Relaxed surfaces of Ga3Mn6Co6Ge (R3m)

Miller indices refer to the conventional cell with roughly a = 4.1 Å, c = 39.9 Å. A slab's termination, or an adsorbate's site, needn't be the most stable one. Unless it was free, the lattice is the bulk crystal's, which may come from another functional.

A (1 0 -1 16) slab (30 Co, 15 Ga, 5 Ge and 30 Mn atoms, net moment 69.2 μB), relaxed in r2SCAN with the first 16 atoms held:
80
Lattice="4.0853 0 0 0 23.1205 0 0 0 22.6637" pbc="T T F"
Ga 0 0.1 11.229
Co 2.043 1.484 11.315
Mn 0 2.951 11.285
Co 2.043 4.39 11.293
Ge 0 5.817 11.319
Mn 0 8.704 11.323
Co 2.043 13.028 11.339
Ga 0 17.375 11.322
Co 2.043 18.81 11.336
Mn 0 20.267 11.319
Mn 2.043 21.722 11.305
Co 2.043 7.233 11.36
Co 2.043 10.124 11.359
Ga 0 11.515 11.435
Mn 0 14.413 11.424
Mn 2.043 15.9 11.364
Ga 0 11.619 7.056
Mn 2.043 15.893 7.08
Ga 0 17.409 7.064
Mn 2.043 10.09 7.156
Mn 0 14.398 7.169
Co 2.043 18.762 7.232
Mn 0 20.335 7.152
Co 2.043 21.862 7.228
Ge 0 0.091 7.301
Co 2.043 1.473 7.26
Mn 0 2.977 7.271
Co 2.043 4.439 7.29
Ga 0 5.81 7.327
Co 2.043 7.184 7.27
Mn 0 8.604 7.346
Co 2.043 12.912 7.319
Ga 2.043 20.342 9.147
Mn 0 18.829 9.23
Mn 2.043 0.095 9.259
Co 0 1.532 9.27
Ge 2.043 2.955 9.271
Co 0 4.378 9.318
Mn 2.043 5.828 9.298
Co 0 7.241 9.331
Co 0 10.153 9.263
Mn 0 12.986 9.293
Ga 2.043 14.493 9.255
Co 0 15.907 9.27
Mn 2.043 17.349 9.254
Co 0 21.728 9.276
Ga 2.043 8.637 9.378
Mn 2.043 11.5 9.384
Ga 2.043 3.033 13.288
Mn 2.043 5.833 13.34
Co 0 7.26 13.302
Mn 2.043 0.039 13.383
Mn 0 1.508 13.369
Co 0 4.398 13.371
Ge 2.043 8.683 13.355
Co 0 10.087 13.384
Mn 2.043 11.564 13.355
Co 0 12.987 13.389
Co 0 15.908 13.379
Mn 0 18.812 13.425
Ga 2.043 20.305 13.424
Co 0 21.749 13.382
Ga 2.043 14.387 13.504
Mn 2.043 17.302 13.458
Co 2.043 7.228 15.34
Ge 0 11.523 15.319
Co 2.043 1.477 15.366
Ga 0 5.939 15.395
Mn 0 8.656 15.364
Co 2.043 10.153 15.358
Mn 0 14.435 15.388
Co 2.043 18.738 15.447
Mn 0 2.936 15.452
Mn 2.043 4.406 15.515
Co 2.043 12.881 15.458
Co 2.043 15.939 15.453
Ga 0 17.275 15.506
Mn 0 20.27 15.498
Ga 0 0.141 15.58
Mn 2.043 21.751 15.592

A (11-20) slab (30 Co, 15 Ga, 5 Ge and 30 Mn atoms, net moment 69.5 μB), relaxed in r2SCAN:
80
Lattice="7.0759 0 0 2.3586 13.361 0 0 0 22.4505" pbc="T T F"
Mn 7.108 2.566 6.922
Mn 7.022 12.486 6.923
Mn 4.723 1.693 7.022
Ga 2.457 3.435 6.999
Ga 2.368 13.354 6.951
Co 2.304 0.888 7.077
Co 4.74 4.234 7.144
Co 2.238 10.888 7.136
Mn 4.617 11.585 7.064
Mn 7.168 5.095 7.191
Co 2.469 5.885 7.216
Co 7.033 7.528 7.232
Mn 2.309 8.37 7.229
Co 4.71 9.085 7.169
Ga 7.031 9.915 7.182
Ge 4.755 6.675 7.267
Ga 3.535 -0.001 9.109
Co 5.905 0.819 9.127
Mn 1.182 1.687 9.134
Mn 3.58 2.527 9.145
Ga 5.976 3.428 9.128
Mn 3.495 12.506 9.134
Co 1.272 4.187 9.163
Mn 3.599 5.045 9.213
Co 5.954 5.872 9.232
Ge 1.21 6.692 9.213
Co 3.543 7.485 9.236
Mn 5.871 8.365 9.226
Co 8.209 9.153 9.226
Ga 3.484 9.916 9.181
Co 5.817 10.853 9.168
Mn 8.188 11.603 9.161
Ga 7.048 0.01 11.225
Co 2.351 0.826 11.225
Mn 4.739 1.652 11.225
Mn 7.111 2.531 11.225
Ga 2.421 3.447 11.225
Co 4.802 4.16 11.225
Mn 7.149 5.04 11.225
Co 2.403 5.889 11.225
Ge 4.749 6.683 11.225
Co 7.088 7.48 11.225
Mn 2.337 8.374 11.225
Co 4.667 9.163 11.225
Ga 7.007 9.915 11.225
Co 2.288 10.858 11.225
Mn 4.654 11.594 11.225
Mn 7.022 12.491 11.225
Mn 3.599 5.045 13.238
Co 5.954 5.872 13.218
Ge 1.21 6.692 13.238
Co 3.543 7.485 13.214
Mn 5.871 8.365 13.224
Co 8.209 9.153 13.225
Ga 3.535 -0.001 13.342
Co 5.905 0.819 13.324
Mn 1.182 1.687 13.316
Mn 3.58 2.527 13.306
Ga 5.976 3.428 13.322
Co 1.272 4.187 13.287
Ga 3.484 9.916 13.27
Co 5.817 10.853 13.283
Mn 8.188 11.603 13.289
Mn 3.495 12.506 13.317
Co 2.469 5.885 15.235
Ge 4.755 6.675 15.183
Co 7.033 7.528 15.218
Mn 2.309 8.37 15.222
Co 4.74 4.234 15.307
Mn 7.168 5.095 15.26
Co 4.71 9.085 15.282
Ga 7.031 9.915 15.268
Co 2.238 10.888 15.315
Co 2.304 0.888 15.373
Mn 4.723 1.693 15.428
Mn 4.617 11.585 15.387
Mn 7.108 2.566 15.528
Ga 2.457 3.435 15.452
Mn 7.022 12.486 15.527
Ga 2.368 13.354 15.499

A (0001) slab (6 Co, 3 Ga, 1 Ge and 6 Mn atoms, net moment 10.3 μB), relaxed in r2SCAN with the first 6 atoms held:
16
Lattice="4.0853 0 0 -2.0426 3.5379 0 0 0 26.7889" pbc="T T F"
Ge 2.043 1.179 11.299
Co 0 0 12.083
Mn 0 2.359 12.964
Co 2.043 1.179 13.755
Ga 0 0 14.497
Co 0 2.359 15.449
Mn 0 0 7.171
Ga 0 2.359 8.125
Co 2.043 1.179 8.752
Mn 0 0 9.666
Co 0 2.359 10.524
Mn 2.043 1.179 16.125
Mn 0 0 17.153
Ga 0 2.359 18.255
Co 2.043 1.179 18.625
Mn 0 0 19.724

A (11-23) slab (36 Co, 18 Ga, 6 Ge and 36 Mn atoms, net moment 82.4 μB), relaxed in r2SCAN with the first 36 atoms held:
96
Lattice="7.0759 0 0 -1.1793 13.5163 0 0 0 26.2547" pbc="T T F"
Mn 4.717 0.433 10.909
Mn 0 1.275 11.038
Ga 2.359 2.193 11.178
Co 4.717 2.914 11.289
Mn 0 3.776 11.42
Co 2.359 4.592 11.545
Ge 4.717 5.386 11.667
Co 0 6.162 11.785
Mn 2.359 7.032 11.918
Co 4.717 7.814 12.038
Ga 0 8.548 12.15
Co 2.359 9.489 12.294
Mn 4.717 10.212 12.404
Mn 0 11.11 12.542
Ga 2.359 11.986 12.676
Co 4.717 12.795 12.799
Mn 1.179 0.124 12.928
Mn 3.538 0.966 13.057
Ga 5.897 1.884 13.198
Co 1.179 2.605 13.308
Mn 3.538 3.467 13.44
Co 5.897 4.284 13.564
Ge 1.179 5.077 13.686
Co 3.538 5.853 13.804
Mn 5.897 6.723 13.937
Co 1.179 7.505 14.057
Ga 3.538 8.239 14.169
Co 5.897 9.18 14.313
Mn 1.179 9.903 14.423
Mn 3.538 10.801 14.561
Ga 5.897 11.678 14.695
Co 1.179 12.486 14.818
Mn 3.538 13.331 14.948
Mn 0 0.658 15.076
Ga 2.359 1.575 15.217
Co 4.717 2.296 15.327
Ga 2.206 2.847 7.172
Co 4.538 3.59 7.321
Mn -0.005 4.349 7.436
Co 2.371 5.181 7.589
Ge 4.691 5.958 7.747
Co -0.069 6.776 7.803
Mn 2.313 7.651 7.948
Co 4.727 8.363 8.005
Ga -0.027 9.162 8.162
Co 2.258 10.152 8.256
Mn 4.639 10.829 8.305
Mn -0.05 11.74 8.319
Ga 2.37 12.59 8.425
Mn 1.183 0.768 8.711
Co 4.65 13.407 8.753
Mn 3.59 1.569 8.916
Ga 5.954 2.452 9.031
Co 1.168 3.227 9.311
Mn 3.532 4.071 9.459
Co 5.895 4.867 9.571
Ge 1.166 5.691 9.676
Co 3.524 6.476 9.812
Mn 5.88 7.332 9.927
Co 1.159 8.112 10.048
Ga 3.518 8.874 10.127
Co 5.856 9.798 10.261
Mn 1.147 10.541 10.377
Mn 3.518 11.438 10.485
Ga 5.915 12.285 10.607
Co 1.189 13.122 10.707
Mn -0.018 3.172 15.412
Co 2.365 3.982 15.547
Ge 4.725 4.772 15.698
Co 0.005 5.562 15.781
Mn 2.353 6.431 15.925
Co 4.706 7.202 16.042
Ga -0.008 7.944 16.202
Co 2.344 8.874 16.337
Mn 4.712 9.607 16.453
Mn 0.009 10.481 16.623
Ga 2.39 11.359 16.724
Co 4.723 12.151 16.823
Mn -0.049 12.949 16.967
Mn 3.419 0.39 17.295
Co 1.184 2.042 17.259
Ga 5.934 1.216 17.351
Mn 3.577 2.909 17.498
Co 5.986 3.673 17.541
Ge 1.213 4.441 17.654
Co 3.507 5.332 17.778
Mn 5.88 6.151 17.916
Co 1.219 6.818 18.063
Ga 3.548 7.697 18.191
Co 5.857 8.669 18.373
Mn 1.198 9.274 18.531
Mn 3.626 10.264 18.792
Ga 6.052 11.218 18.879
Co 1.337 11.913 18.876
Mn 0.961 0.527 19.146
Mn 3.844 12.825 19.061
